Relaxed surfaces of Sc5Si4 (P41212)

Miller indices refer to the conventional cell with roughly a = 7.1 Å, c = 13.2 Å. A slab's termination, or an adsorbate's site, needn't be the most stable one. Unless it was free, the lattice is the bulk crystal's, which may come from another functional.

A (001) slab (20 Sc and 16 Si atoms), relaxed in r2SCAN with the first 13 atoms held:
36
Lattice="7.2292 0 0 0 7.2292 0 0 0 27.4534" pbc="T T F"
Si 1.467 4.002 11.519
Si 5.741 1.075 11.653
Sc 7.214 6.201 12.305
Sc 3.63 2.587 12.377
Si 5.102 4.69 13.029
Si 2.148 0.388 13.163
Sc 7.216 2.573 13.482
Sc 2.326 4.904 13.972
Sc 4.656 0.013 14.461
Si 6.842 5.081 14.78
Si 2.54 2.127 14.914
Sc 1.028 0.016 15.638
Sc 4.642 3.599 15.566
Sc 5.16 2.643 7.54
Si 0.423 1.892 8.142
Sc 2.632 7.183 8.209
Si 4.496 5.125 8.433
Sc 2.41 3.57 8.929
Sc 6.163 7.074 9.081
Si 4.072 1.541 9.82
Si 1.099 5.76 9.895
Sc 6.184 3.668 10.249
Sc 1.269 1.298 10.703
Sc 3.654 6.217 11.206
Si 6.143 1.457 16.366
Si 3.236 5.756 16.456
Sc 1.056 3.548 16.745
Sc 5.941 5.927 17.259
Sc 3.681 0.948 18.035
Si 5.733 3.142 18.022
Si 1.495 6.112 18.069
Sc 0.03 0.988 18.967
Sc 3.643 4.6 18.998
Si 1.981 2.642 19.341
Sc 0.113 4.513 19.723
Si 5.378 6.485 19.791

A (112) slab (60 Sc and 48 Si atoms), relaxed in r2SCAN with the first 40 atoms held:
108
Lattice="10.2236 0 0 0 16.5725 0 0 0 28.1233" pbc="T T F"
Sc 1.81 12.676 11.78
Sc 3.289 7.699 12.05
Sc 1.823 15.985 12.05
Sc 1.81 2.722 12.32
Sc 5.85 9.395 12.47
Sc 0.716 9.466 12.497
Sc 5.112 3.104 12.627
Si 3.319 10.397 12.583
Sc 8.413 3.493 12.924
Si 9.932 14.126 12.895
Si 3.867 14.243 12.962
Sc 6.941 14.483 13.173
Si 8.412 9.704 13.251
Sc 9.486 0.226 13.597
Si 6.905 11.67 13.581
Sc 4.396 0.269 13.659
Si 6.924 1.058 13.71
Sc 8.395 6.968 13.777
Si 1.245 7.229 13.96
Si 0.292 4.922 14.066
Si 5.404 7.323 14.058
Si 6.357 5.015 14.163
Sc 3.283 5.277 14.346
Si 1.812 11.187 14.413
Si 1.793 0.575 14.543
Sc 4.374 12.019 14.526
Sc 9.508 11.975 14.465
Si 3.3 2.541 14.873
Sc 1.829 14.334 14.951
Sc 3.302 8.752 15.199
Si 8.979 14.574 15.161
Si 4.82 14.691 15.228
Si 8.431 1.847 15.54
Sc 0 9.141 15.496
Sc 5.828 2.779 15.626
Sc 0.738 2.849 15.653
Sc 6.922 9.523 15.803
Sc 8.401 4.546 16.073
Sc 6.935 12.832 16.073
Sc 6.922 16.141 16.343
Sc 10.179 15.382 7.486
Sc 7.001 2.327 7.993
Sc 7.011 15.827 8.202
Si 8.452 13.544 8.352
Sc 0.687 12.493 8.481
Sc 5.922 12.552 8.505
Si 4.917 0.859 8.693
Si 9.132 0.931 8.798
Sc 3.119 6.585 9.246
Sc 1.844 1.064 9.327
Si 3.318 12.841 9.267
Si 1.778 14.789 9.465
Sc 4.418 3.338 9.643
Sc 9.557 3.517 9.742
Si 1.906 4.126 9.654
Sc 3.229 10.166 9.883
Si 6.274 10.322 9.906
Si 5.272 8.149 9.979
Si 1.195 8.242 10.062
Si 0.359 10.489 10.076
Sc 4.382 15.184 10.303
Si 6.942 3.728 10.435
Si 6.901 14.272 10.428
Sc 8.417 8.432 10.494
Sc 9.472 15.158 10.464
Sc 6.983 0.973 10.947
Si 8.378 5.68 11.018
Sc 8.37 11.815 11.067
Si 3.88 1.169 11.181
Si 9.96 1.286 11.221
Si 3.303 4.991 11.53
Sc 0.695 5.978 11.502
Sc 5.137 12.328 11.459
Sc 5.823 6.044 11.558
Sc 0.719 6.191 16.557
Sc 5.822 6.302 16.621
Si 8.426 7.281 16.618
Sc 0.027 16.504 16.656
Sc 3.283 0.387 16.908
Si 4.848 10.977 16.927
Si 9.052 11.073 16.982
Si 3.282 6.596 17.094
Sc 1.919 11.215 17.224
Sc 3.285 3.853 17.533
Si 1.852 8.487 17.527
Sc 4.348 13.733 17.681
Si 1.784 14.466 17.651
Sc 9.494 13.659 17.756
Si 6.288 4.037 18.05
Si 5.372 1.794 18.157
Sc 8.343 2.093 18.242
Si 0.152 4.108 18.155
Si 1.233 1.916 18.338
Si 7.038 8.163 18.482
Sc 4.385 8.749 18.467
Sc 9.64 8.879 18.579
Si 6.893 13.996 18.637
Sc 6.997 11.169 18.799
Si 8.447 15.994 18.789
Sc 8.218 5.673 18.873
Si 4.102 11.375 19.278
Si 9.871 11.439 19.25
Sc 0.78 16.119 19.583
Sc 5.908 16.242 19.618
Sc 3.351 1.419 19.907
Sc 1.949 12.897 19.853
Si 3.38 15.311 20.085
Sc 5.146 13.371 20.662
